Relaxed surfaces of Co28Ni (I-43m)

Miller indices refer to the conventional cell with roughly a = 8.6 Å. A slab's termination, or an adsorbate's site, needn't be the most stable one. Unless it was free, the lattice is the bulk crystal's, which may come from another functional.

A (110) slab (56 Co and 2 Ni atoms, net moment 104.6 μB), relaxed in r2SCAN:
58
Lattice="7.4247 0 0 -2.4749 7.0001 0 0 0 24.91" pbc="T T F"
Co 5.183 0.08 7.155
Co 3.875 3.475 7.163
Co 1.985 4.812 7.163
Co -1.652 4.913 7.155
Co 1.622 2.294 7.486
Co 6.181 2.312 7.49
Co 0.12 6.598 7.49
Co 0.252 0.356 7.765
Co 3.865 1.542 8.227
Co 0.166 4.158 8.227
Co 3.87 5.473 8.305
Co 1.983 0.881 9.441
Co 0.169 2.163 9.441
Ni 2.496 3.531 9.447
Co 5.161 3.468 9.396
Co 1.549 6.021 9.396
Co 5.819 0.698 9.452
Co -1.282 5.719 9.452
Co 3.861 5.46 10.533
Co 3.873 1.567 10.576
Co 0.187 4.173 10.576
Co 0.203 0.287 11.143
Co 6.14 2.401 11.355
Co 0.217 6.589 11.355
Co 1.588 2.245 11.606
Co 3.871 3.468 11.68
Co 1.98 4.806 11.68
Co 5.152 0.115 11.837
Co -1.609 4.896 11.837
Co 3.341 1.396 13.073
Co 0.202 3.615 13.073
Co 6.929 1.306 13.23
Co -1.079 6.968 13.23
Co 4.063 5.745 13.304
Co 5.167 3.089 13.555
Co 1.19 5.901 13.555
Co 2.678 3.787 13.767
Co 5.136 0.673 14.334
Co -1.077 5.067 14.334
Co 1.386 1.96 14.377
Ni 0.022 0.03 15.463
Co 3.668 2.219 15.458
Co 6.499 2.521 15.514
Co 0.869 4.198 15.458
Co 4.457 4.381 15.469
Co 2.644 5.663 15.469
Co 0.211 6.968 15.514
Co 1.395 1.973 16.605
Co 5.116 0.658 16.682
Co -1.085 5.042 16.682
Co 2.726 3.856 17.145
Co 5.07 3.098 17.42
Co 1.231 5.813 17.42
Co 4.097 5.794 17.424
Co 6.934 1.312 17.747
Co -1.075 6.975 17.747
Co 3.298 1.413 17.755
Co 0.233 3.58 17.755

A (211) slab (84 Co and 3 Ni atoms, net moment 158 μB), relaxed in r2SCAN with the first 29 atoms held:
87
Lattice="7.4247 0 0 0 12.1245 0 0 0 23.9384" pbc="T T F"
Co 0.201 4.14 10.51
Co 0.201 7.985 10.51
Co 0.199 0 10.907
Ni 4.95 0 10.907
Co 6.344 2.257 10.874
Co 6.344 9.867 10.874
Co 2.675 3.648 11.021
Co 2.675 8.476 11.021
Co 5.15 4.336 11.191
Co 5.15 7.788 11.191
Co 2.657 1.157 11.575
Co 3.34 6.062 11.62
Co 2.657 10.967 11.575
Co 6.929 6.062 11.801
Co 4.454 2.257 12.211
Co 4.454 9.867 12.211
Co 0.865 2.414 12.301
Co 0.865 9.711 12.301
Co 1.394 4.905 12.469
Co 1.394 7.219 12.469
Co 6.344 1.1 12.879
Co 6.344 11.024 12.879
Co 1.209 0 13.127
Co 6.533 3.879 13.147
Co 5.132 6.062 13.071
Co 6.533 8.246 13.147
Co 3.683 4.14 13.297
Co 3.683 7.985 13.297
Co 4.059 0 13.428
Co 5.195 1.988 7.168
Co 5.195 10.136 7.168
Co 3.902 3.877 7.353
Co 3.902 8.247 7.353
Co 0.257 2.485 7.629
Co 5.108 6.062 7.618
Co 0.257 9.64 7.629
Co 2.608 1.627 7.716
Ni 2.487 6.062 7.723
Co 2.608 10.498 7.716
Co 0.204 4.91 7.973
Co 0.204 7.215 7.973
Co 4.43 0 8.14
Co 0.838 0 8.178
Co 2.034 3.774 8.647
Co 2.034 8.351 8.647
Co 5.839 3.683 8.734
Co 5.839 8.442 8.734
Co 6.33 1.148 8.959
Co 6.33 10.976 8.959
Co 3.897 4.95 9.402
Co 3.897 7.175 9.402
Co 2.689 0 9.568
Co 4.042 2.181 9.636
Co 6.239 6.062 9.617
Co 4.042 9.943 9.636
Co 1.199 1.914 9.802
Co 1.199 10.21 9.802
Co 1.553 6.062 9.939
Co 2.701 1.91 14.024
Co 2.701 10.214 14.024
Co 1.392 3.799 14.392
Ni 0.071 6.062 14.384
Co 2.706 6.062 14.435
Co 1.392 8.326 14.392
Co 5.141 2.414 14.53
Co 5.141 9.711 14.53
Co 0.194 1.702 14.669
Co 0.194 10.422 14.669
Co 5.194 4.881 15.093
Co 5.194 7.243 15.093
Co 5.757 0 15.16
Co 1.918 0 15.36
Co 3.378 3.648 15.748
Co 3.378 8.477 15.748
Co 6.987 3.758 15.823
Co 6.987 8.367 15.823
Co 3.793 1.233 16.08
Co 3.793 10.891 16.08
Co 1.489 4.928 16.403
Co 1.489 7.196 16.403
Co 1.561 2.219 16.472
Co 3.737 6.062 16.547
Co 1.561 9.905 16.472
Co 6.111 1.817 16.623
Co 6.613 6.062 16.63
Co 6.111 10.307 16.623
Co 0.151 0 16.674

A (100) slab (84 Co and 3 Ni atoms, net moment 157.3 μB), relaxed in r2SCAN:
87
Lattice="8.5733 0 0 0 8.5733 0 0 0 26.3376" pbc="T T F"
Co 7.741 0.832 7.047
Co 0.832 7.741 7.047
Co 5.853 2.72 7.622
Co 2.72 5.853 7.622
Co 5.481 0.369 7.802
Co 8.204 3.092 7.802
Co 0.369 5.481 7.802
Co 3.092 8.204 7.802
Co 3.533 1.912 8.026
Co 1.912 3.533 8.026
Co 6.661 5.041 8.026
Co 5.041 6.661 8.026
Co 1.211 1.211 8.363
Co 7.363 7.363 8.363
Ni 4.287 4.287 8.937
Co 7.359 1.214 9.237
Co 1.214 7.359 9.237
Co 5.027 1.888 9.69
Co 6.686 3.546 9.69
Co 1.888 5.027 9.69
Co 3.546 6.686 9.69
Co 3.072 0.372 10.075
Co 0.372 3.072 10.075
Co 8.201 5.502 10.075
Co 5.502 8.201 10.075
Co 2.748 2.748 10.394
Co 5.826 5.826 10.394
Co 0.786 0.786 10.693
Co 7.787 7.787 10.693
Co 5.061 3.512 11.339
Co 3.512 5.061 11.339
Co 7.035 1.538 11.621
Co 1.538 7.035 11.621
Co 4.636 1.209 11.968
Co 7.364 3.937 11.968
Co 1.209 4.636 11.968
Co 3.937 7.364 11.968
Co 2.401 0.772 12.377
Co 0.772 2.401 12.377
Co 7.802 6.172 12.377
Co 6.172 7.802 12.377
Co 3.053 3.053 12.811
Co 5.52 5.52 12.811
Ni 0 0 13.169
Co 5.52 3.053 13.527
Co 3.053 5.52 13.527
Co 6.172 0.772 13.96
Co 7.802 2.401 13.96
Co 0.772 6.172 13.96
Co 2.401 7.802 13.96
Co 3.937 1.209 14.37
Co 1.209 3.937 14.37
Co 7.364 4.636 14.37
Co 4.636 7.364 14.37
Co 1.538 1.538 14.717
Co 7.035 7.035 14.717
Co 3.512 3.512 14.998
Co 5.061 5.061 14.998
Co 7.787 0.786 15.644
Co 0.786 7.787 15.644
Co 5.826 2.748 15.944
Co 2.748 5.826 15.944
Co 5.502 0.372 16.262
Co 8.201 3.072 16.262
Co 0.372 5.502 16.262
Co 3.072 8.201 16.262
Co 3.546 1.888 16.647
Co 1.888 3.546 16.647
Co 6.686 5.027 16.647
Co 5.027 6.686 16.647
Co 1.214 1.214 17.101
Co 7.359 7.359 17.101
Ni 4.287 4.287 17.401
Co 7.363 1.211 17.974
Co 1.211 7.363 17.974
Co 5.041 1.912 18.312
Co 6.661 3.533 18.312
Co 1.912 5.041 18.312
Co 3.533 6.661 18.312
Co 3.092 0.369 18.535
Co 0.369 3.092 18.535
Co 8.204 5.481 18.535
Co 5.481 8.204 18.535
Co 2.72 2.72 18.716
Co 5.853 5.853 18.716
Co 0.832 0.832 19.291
Co 7.741 7.741 19.291

A (310) slab (112 Co and 4 Ni atoms, net moment 210.9 μB), relaxed in r2SCAN with the first 44 atoms held:
116
Lattice="8.5733 0 0 -4.2867 13.5556 0 0 0 24.8568" pbc="T T F"
Co 6.701 2.219 10.464
Co 5.83 4.664 10.472
Co -0.347 4.255 10.676
Co -1.544 9.11 10.69
Co -0.778 6.632 10.782
Co -3.066 13.248 10.808
Co 1.872 3.695 10.956
Co -1.22 11.485 11.14
Co 0.778 8.108 11.274
Co 3.509 0.174 11.423
Ni 4.287 2.711 11.448
Co 1.22 12.144 11.36
Co 3.509 5.248 11.474
Co 5.507 6.834 11.536
Co 5.065 10.87 11.623
Co 3.066 7.493 11.756
Co 1.872 1.727 11.94
Co 1.22 5.73 12.088
Co 3.509 12.346 12.115
Co -0.347 1.168 12.22
Co 2.743 9.868 12.207
Co 5.83 0.758 12.425
Co 6.701 3.203 12.432
Co 0.347 10.073 12.616
Co -1.22 5.51 12.747
Co 5.065 8.8 12.658
Co 5.065 4.756 12.95
Co -1.22 8.045 12.86
Co 0.347 3.483 12.992
Co -1.872 10.352 13.175
Co -2.743 12.797 13.183
Co 2.743 3.688 13.401
Co -0.347 12.388 13.387
Co 3.509 1.21 13.493
Co 1.22 7.826 13.519
Co 1.872 11.829 13.667
Co 3.066 6.062 13.852
Co 5.065 2.686 13.985
Co 5.507 6.721 14.071
Co 3.509 8.308 14.134
Co 1.22 1.412 14.247
Ni 4.287 10.845 14.159
Co 3.509 13.381 14.185
Co 0.778 5.448 14.334
Co 2.42 0.67 7.16
Co 0.839 6.006 7.231
Co 3.053 2.931 7.437
Co 4.672 7.387 7.42
Co 0.578 2.007 7.602
Co 3.045 5.432 7.572
Co 4.637 0.639 7.687
Co 2.301 7.73 7.721
Co 1.536 10.016 7.994
Co 3.316 11.966 7.962
Co 7.012 0.96 8.15
Co 5.419 5.069 8.141
Co 3.923 9.626 8.103
Co -2.384 9.122 8.229
Co 7.384 3.373 8.516
Co -3.573 13.397 8.535
Co 1.247 4.015 8.603
Co 5.147 2.699 8.696
Co -0.786 5.6 8.704
Co -0.726 10.668 8.65
Ni -0.003 8.127 8.832
Co 1.2 12.247 8.835
Co -1.236 12.885 9.052
Co 6.182 7.126 9.209
Co -3.055 11.15 9.281
Co 3.578 4.177 9.435
Co 2.751 1.754 9.497
Co 3.898 6.631 9.522
Co 1.513 6.178 9.694
Co 2.401 8.619 9.746
Co 0.362 1.931 9.91
Co 5.057 0.7 9.954
Co 3.1 10.958 10.033
Co 3.053 13.454 10.168
Co 4.644 8.897 10.302
Co 0.74 10.185 10.251
Co 7.34 2.075 14.508
Co 1.873 9.853 14.65
Co 5.48 0.299 14.824
Co -0.785 6.943 14.84
Co 6.986 4.445 14.904
Co -0.371 9.269 14.912
Co -1.951 11.365 15.14
Co -2.777 8.911 15.155
Co 0.779 3.401 15.34
Co 4.593 4.657 15.333
Co 3.044 0.111 15.446
Co 3.06 2.658 15.551
Co 0.32 11.602 15.684
Co 1.516 7.416 15.842
Co -3.602 12.882 15.793
Co 2.748 11.763 16.014
Co 2.368 5.144 16.089
Co 3.945 6.936 16.059
Co 5.496 2.275 16.345
Co 3.405 9.218 16.324
Co 6.174 6.459 16.395
Co 7.319 0.609 16.471
Ni -0.088 5.36 16.649
Co 1.251 1.326 16.729
Co 5.003 10.78 16.736
Co 1.11 9.705 16.838
Co -0.753 2.849 16.873
Co -0.574 7.813 17.024
Co -1.297 10.075 16.995
Co 0.789 13.384 17.047
Co 6.166 4.383 17.248
Co -1.649 12.454 17.336
Co 3.912 3.777 17.449
Co 5.542 8.443 17.413
Co 3.468 1.463 17.486
Co 1.537 3.511 17.56

A (310) slab (112 Co and 4 Ni atoms, net moment 211.5 μB), relaxed in r2SCAN with the first 45 atoms held:
116
Lattice="8.5733 0 0 -4.2867 13.5556 0 0 0 24.6811" pbc="T T F"
Co 5.83 1.953 10.288
Co 2.415 13.064 10.281
Co -0.347 1.544 10.493
Co -1.544 6.399 10.506
Co -0.778 3.921 10.598
Co -3.066 10.537 10.625
Co 1.872 0.984 10.773
Co -1.22 8.774 10.957
Co 0.778 5.397 11.09
Co 1.22 9.433 11.177
Co -0.778 11.019 11.239
Ni 4.287 0 11.265
Co 3.509 2.537 11.29
Co 5.507 4.123 11.353
Co 5.065 8.159 11.439
Co 3.066 4.782 11.572
Co -2.415 12.572 11.757
Co 1.22 3.019 11.905
Co 3.509 9.635 11.931
Co 2.743 7.157 12.023
Co 3.939 12.012 12.037
Co 6.701 0.492 12.249
Co 1.544 11.603 12.241
Co 0.347 7.362 12.432
Co 5.065 6.089 12.474
Co 7.353 2.799 12.564
Co -1.22 5.334 12.677
Co 0.347 0.772 12.808
Co 5.065 2.045 12.766
Co -1.872 7.641 12.992
Co -2.743 10.086 12.999
Co 2.743 0.976 13.218
Co -0.347 9.677 13.204
Co 1.22 5.115 13.336
Co -0.778 12.054 13.309
Co 1.872 9.117 13.484
Co 3.066 3.351 13.668
Co 0.778 13.53 13.801
Co 5.507 4.01 13.888
Co 3.509 5.597 13.95
Ni 4.287 8.133 13.976
Co 3.509 10.67 14.001
Co -3.066 12.256 14.064
Co 0.778 2.737 14.15
Co 3.066 12.916 14.284
Co 0.831 3.332 7.062
Co 4.682 4.681 7.237
Co 3.106 0.295 7.271
Co 3.035 2.747 7.381
Co -3.32 12.81 7.447
Co 2.311 5.043 7.537
Co 0.024 11.63 7.561
Co 1.554 7.326 7.811
Co 3.35 9.269 7.828
Co 3.934 6.919 7.931
Co 5.431 2.358 7.956
Co 6.216 6.41 8.04
Co 2.731 11.828 7.976
Co 7.436 0.632 8.316
Co 1.209 1.334 8.433
Co 5.074 10.701 8.377
Co 5.166 0.001 8.535
Co -0.8 2.893 8.513
Co -0.717 7.987 8.462
Ni -0.002 5.426 8.644
Co 1.202 9.566 8.617
Co -1.238 10.191 8.922
Co 6.18 4.42 9.032
Co 5.525 8.406 9.1
Co 3.57 1.481 9.242
Co 3.898 3.924 9.329
Co -1.543 12.601 9.295
Co 1.515 3.477 9.514
Co 2.397 5.91 9.569
Co 0.781 11.534 9.749
Co -3.94 12.734 9.699
Co 3.086 8.244 9.857
Co 3.059 10.73 9.971
Co 4.639 6.183 10.124
Co 0.731 7.484 10.064
Co 1.883 7.147 14.474
Co 1.2 11.154 14.633
Co 7.028 1.728 14.731
Co -0.772 4.246 14.672
Co -0.361 6.565 14.724
Co 5.797 6.199 14.963
Co -1.941 8.664 14.962
Co 4.652 1.942 15.124
Co 0.762 0.665 15.159
Co -1.24 10.971 15.283
Co -1.205 13.514 15.376
Co 0.329 8.912 15.539
Co 4.97 10.185 15.621
Co 2.402 2.321 15.718
Co 1.532 4.72 15.674
Co 2.748 9.054 15.837
Co 3.935 4.189 15.989
Co 6.196 3.731 16.211
Co 3.408 6.486 16.167
Co 1.209 13.201 16.153
Co 3.028 11.484 16.278
Ni -0.054 2.661 16.521
Co 5.008 8.066 16.547
Co -3.017 12.187 16.56
Co 7.852 0.129 16.724
Co 1.106 6.966 16.66
Co -1.298 7.338 16.799
Co 0.769 10.764 16.845
Co -0.521 5.076 16.896
Co 6.2 1.674 17.093
Co 5.545 5.717 17.23
Co -1.643 9.741 17.162
Co 3.855 1.356 17.297
Co -0.806 12.429 17.321
Co 1.536 0.905 17.394
Co 2.125 3.471 17.595

A (310) slab (112 Co and 4 Ni atoms, net moment 210.6 μB), relaxed in r2SCAN:
116
Lattice="8.5733 0 0 -4.2867 13.5556 0 0 0 25.2406" pbc="T T F"
Co 0.858 3.269 7.051
Co 4.706 4.723 7.27
Co 3.084 2.786 7.434
Co 2.314 5.004 7.58
Co 3.913 6.935 7.901
Co 1.576 7.335 7.857
Co 3.401 9.334 7.86
Co 5.48 2.416 8.007
Co 2.59 11.831 8.043
Co 6.199 6.474 8.088
Co 7.387 0.643 8.352
Co 5.018 10.909 8.37
Co 1.188 1.238 8.5
Co -0.75 2.899 8.537
Co -0.713 8.001 8.503
Co 5.11 0.023 8.594
Ni 0.021 5.421 8.68
Co 1.232 9.532 8.707
Co -1.252 10.239 8.931
Co 6.224 4.449 9.038
Co 5.495 8.559 9.006
Co 3.496 1.444 9.19
Co 3.942 3.917 9.378
Co -1.575 12.611 9.415
Co 1.541 3.446 9.484
Co 2.409 5.898 9.603
Co 0.671 11.534 9.632
Co -3.938 12.802 9.659
Co 3.101 8.24 9.853
Co 3.057 10.758 10.004
Co 4.675 6.213 10.064
Co 0.76 7.473 10.089
Co 5.82 1.928 10.295
Co 2.352 13.049 10.266
Co -0.359 1.53 10.514
Co -1.516 6.393 10.497
Co -0.753 3.907 10.628
Co -3.084 10.549 10.582
Co 1.871 0.984 10.778
Co -1.212 8.779 10.87
Co 0.794 5.385 11.129
Co 1.226 9.461 11.181
Co 3.522 2.519 11.273
Co -0.777 11.018 11.254
Ni 0.01 13.547 11.268
Co 5.522 4.13 11.354
Co 5.103 8.166 11.358
Co 3.098 4.778 11.61
Co -2.427 12.565 11.749
Co 1.232 3.016 11.885
Co 3.527 9.605 11.943
Co 2.761 7.164 12.021
Co 3.928 12.012 12.027
Co 6.711 0.46 12.274
Co 1.532 11.603 12.265
Co 5.078 6.111 12.471
Co 0.359 7.373 12.451
Co 7.351 2.785 12.568
Co -1.222 5.349 12.673
Co 0.359 0.761 12.791
Co 5.078 2.022 12.77
Co -1.862 7.673 12.967
Co -2.755 10.085 12.975
Co 2.761 0.969 13.22
Co -0.358 9.678 13.214
Co -0.76 12.084 13.298
Co 1.232 5.118 13.356
Co 1.859 9.125 13.491
Co 3.097 3.356 13.631
Co 5.521 4.003 13.887
Co 0.816 13.523 13.882
Co 3.522 5.615 13.968
Ni 4.297 8.142 13.974
Co 3.51 10.671 13.987
Co 0.794 2.748 14.112
Co -3.06 12.227 14.059
Co 3.075 12.91 14.371
Co 1.871 7.15 14.463
Co -0.753 4.226 14.612
Co 7.058 1.74 14.743
Co -0.359 6.604 14.728
Co 1.202 11.14 14.658
Co 5.82 6.204 14.945
Co -1.935 8.64 14.975
Co 0.76 0.66 15.152
Co 4.675 1.921 15.176
Co -1.229 10.93 15.237
Co -1.185 13.449 15.387
Co 2.409 2.234 15.637
Co 0.349 8.888 15.582
Co 4.958 10.155 15.608
Co 1.54 4.687 15.758
Co 2.712 9.078 15.826
Co 3.942 4.217 15.862
Co 3.496 6.691 16.051
Co 6.224 3.685 16.202
Co 1.209 13.13 16.235
Co 3.035 11.451 16.31
Co -3.055 12.157 16.534
Ni 0.021 2.711 16.561
Co 5.111 8.111 16.648
Co 7.86 0.133 16.739
Co -0.75 5.234 16.703
Co 1.189 6.896 16.741
Co -1.186 7.49 16.89
Co 0.732 10.781 16.87
Co 6.199 1.66 17.152
Co 5.479 5.717 17.233
Co -1.697 9.859 17.198
Co 3.913 1.197 17.339
Co 1.576 0.798 17.385
Co -0.886 12.355 17.38
Co 2.312 3.129 17.661
Co 3.082 5.347 17.805
Co 4.704 3.41 17.968
Co 0.856 4.864 18.19
